Relaxed structures: CoPTe

One point defect at a time was put into CoPTe: P vacancy; Co-on-P antisite; Te-on-P antisite. The perfect cell has 24 atoms. Its lattice was held, and the atoms relaxed.

CoPTe (Pmn21), relaxed in PBEsol:
{"group": "Pmn2_1", "cell": {"a": 3.606, "b": 4.757, "c": 5.784}, "sites": [["Co", "2a", 0, 0.2857, 0.0097], ["P", "2a", 0, 0.4725, 0.3658], ["Te", "2a", 0, 0.0417, 0.6322]]}

A neutral P vacancy in CoPTe (Pmn21), 24-atom cell, relaxed in r2SCAN:
23
Lattice="0 4.8017 5.8378 0 -4.8017 5.8378 7.2984 -4.8017 0" pbc="T T T"
P 3.62 -2.546 2.164
Co 1.803 -1.362 2.98
Co 5.336 -1.345 3.049
Te 0 0.49 3.52
Te 3.695 -4.578 3.706
Te 3.603 0.224 3.706
P 5.504 -7.086 5.025
P 1.794 -2.284 5.025
P 5.429 -2.254 5.11
P 1.869 2.547 5.11
Co 0 -3.504 5.734
Co 3.659 -3.451 5.915
Co 0 1.381 5.907
Co 3.639 1.351 5.915
Te 5.525 -5.086 6.61
Te 1.816 -5.001 6.612
Te 1.773 -0.285 6.61
Te 5.482 -0.199 6.612
P 3.678 -2.546 8.002
P 0 2.256 8.013
Co 5.495 -1.362 8.818
Co 1.962 -1.345 8.886
Te 0 0.105 9.463

A neutral P vacancy in CoPTe (Pmn21), 24-atom cell, relaxed in PBEsol:
23
Lattice="0 4.7568 5.7838 0 -4.7568 5.7838 7.2126 -4.7568 0" pbc="T T T"
P 3.572 -2.506 2.122
Co 1.776 -1.354 2.955
Co 5.277 -1.349 3.02
Te 0 0.525 3.483
Te 3.652 -4.542 3.683
Te 3.56 0.214 3.683
P 5.444 -7.04 4.961
P 1.769 -2.283 4.961
P 5.373 -2.25 5.05
P 1.839 2.507 5.05
Co 0 -3.464 5.692
Co 3.621 -3.412 5.864
Co 3.592 1.345 5.864
Co 0 1.378 5.861
Te 5.464 -5.034 6.561
Te 1.792 -4.941 6.565
Te 1.749 -0.278 6.561
Te 5.42 -0.184 6.565
P 3.64 -2.506 7.906
P 0 2.247 7.926
Co 5.437 -1.354 8.739
Co 1.935 -1.349 8.804
Te 0 0.086 9.39

A neutral Co-on-P antisite in CoPTe (Pmn21), 24-atom cell, relaxed in r2SCAN:
24
Lattice="0 4.8017 5.8378 0 -4.8017 5.8378 7.2984 -4.8017 0" pbc="T T T"
P 3.645 -2.553 2.165
Co 1.818 -1.365 2.974
Co 5.418 -1.365 3.005
Te 0 0.347 3.579
Te 3.664 -4.593 3.696
Te 3.634 0.209 3.696
P 5.495 -7.07 5.052
P 1.803 -2.269 5.052
P 5.449 -2.253 5.091
P 1.849 2.549 5.091
Co 0 -3.482 5.819
Co 3.659 -3.439 5.905
Co 0 1.377 5.883
Co 3.639 1.362 5.905
Te 5.512 -5.054 6.594
Te 1.823 -4.996 6.607
Te 1.787 -0.253 6.594
Te 5.476 -0.194 6.607
P 3.654 -2.553 8.003
Co 0 -2.482 8.006
P 0 2.248 7.993
Co 1.88 -1.365 8.843
Co 5.48 -1.365 8.812
Te 0 0.145 9.491

A neutral Co-on-P antisite in CoPTe (Pmn21), 24-atom cell, relaxed in PBEsol:
24
Lattice="0 4.7568 5.7838 0 -4.7568 5.7838 7.2126 -4.7568 0" pbc="T T T"
P 3.589 -2.516 2.131
Co 1.787 -1.361 2.95
Co 5.344 -1.367 2.987
Te 0 0.387 3.536
Te 3.627 -4.559 3.68
Te 3.586 0.198 3.68
P 5.435 -7.027 4.982
P 1.778 -2.27 4.982
P 5.382 -2.248 5.036
P 1.83 2.509 5.036
Co 0 -3.448 5.76
Co 0 1.376 5.837
Co 3.619 -3.399 5.858
Co 3.594 1.358 5.858
Te 5.46 -5.011 6.548
Te 1.753 -0.254 6.548
Te 1.804 -4.94 6.562
Te 5.409 -0.183 6.562
P 3.623 -2.516 7.915
Co 0 -2.422 7.888
P 0 2.241 7.907
Co 5.426 -1.361 8.734
Co 1.869 -1.367 8.771
Te 0 0.125 9.416

A neutral Te-on-P antisite in CoPTe (Pmn21), 24-atom cell, relaxed in r2SCAN:
24
Lattice="0 4.8017 5.8378 0 -4.8017 5.8378 7.2984 -4.8017 0" pbc="T T T"
P 3.632 -2.522 2.154
Co 1.829 -1.381 2.966
Co 5.384 -1.295 3.003
Te 3.691 -4.559 3.681
Te 3.607 0.243 3.681
Te 0 0.014 3.808
P 5.45 -7.073 5.06
P 1.848 -2.272 5.06
P 5.445 -2.245 5.074
P 1.853 2.556 5.074
Co 0 -3.485 5.781
Co 3.64 -3.422 5.896
Co 0 1.361 5.89
Co 3.658 1.379 5.896
Te 1.832 -5.028 6.577
Te 5.44 -4.982 6.601
Te 1.858 -0.181 6.601
Te 5.467 -0.226 6.577
Te 0 -2.584 8.005
P 3.667 -2.522 7.992
P 0 2.256 7.964
Co 5.47 -1.381 8.804
Co 1.915 -1.295 8.841
Te 0 0.232 9.479

A neutral Te-on-P antisite in CoPTe (Pmn21), 24-atom cell, relaxed in PBEsol:
24
Lattice="0 4.7568 5.7838 0 -4.7568 5.7838 7.2126 -4.7568 0" pbc="T T T"
P 3.59 -2.485 2.117
Co 1.809 -1.377 2.94
Co 5.318 -1.288 2.98
Te 3.653 -4.52 3.66
Te 3.56 0.237 3.66
Te 0 0 3.795
P 5.387 -7.023 4.998
P 1.825 -2.266 4.998
P 5.384 -2.238 5.012
P 1.829 2.518 5.012
Co 0 -3.448 5.724
Co 3.596 -3.381 5.847
Co 0 1.362 5.833
Co 3.616 1.376 5.847
Te 1.811 -4.974 6.528
Te 5.401 -0.218 6.528
Te 5.377 -4.926 6.554
Te 1.836 -0.169 6.554
Te 0 -2.558 7.925
P 3.623 -2.485 7.901
P 0 2.253 7.872
Co 5.403 -1.377 8.723
Co 1.894 -1.288 8.763
Te 0 0.221 9.396
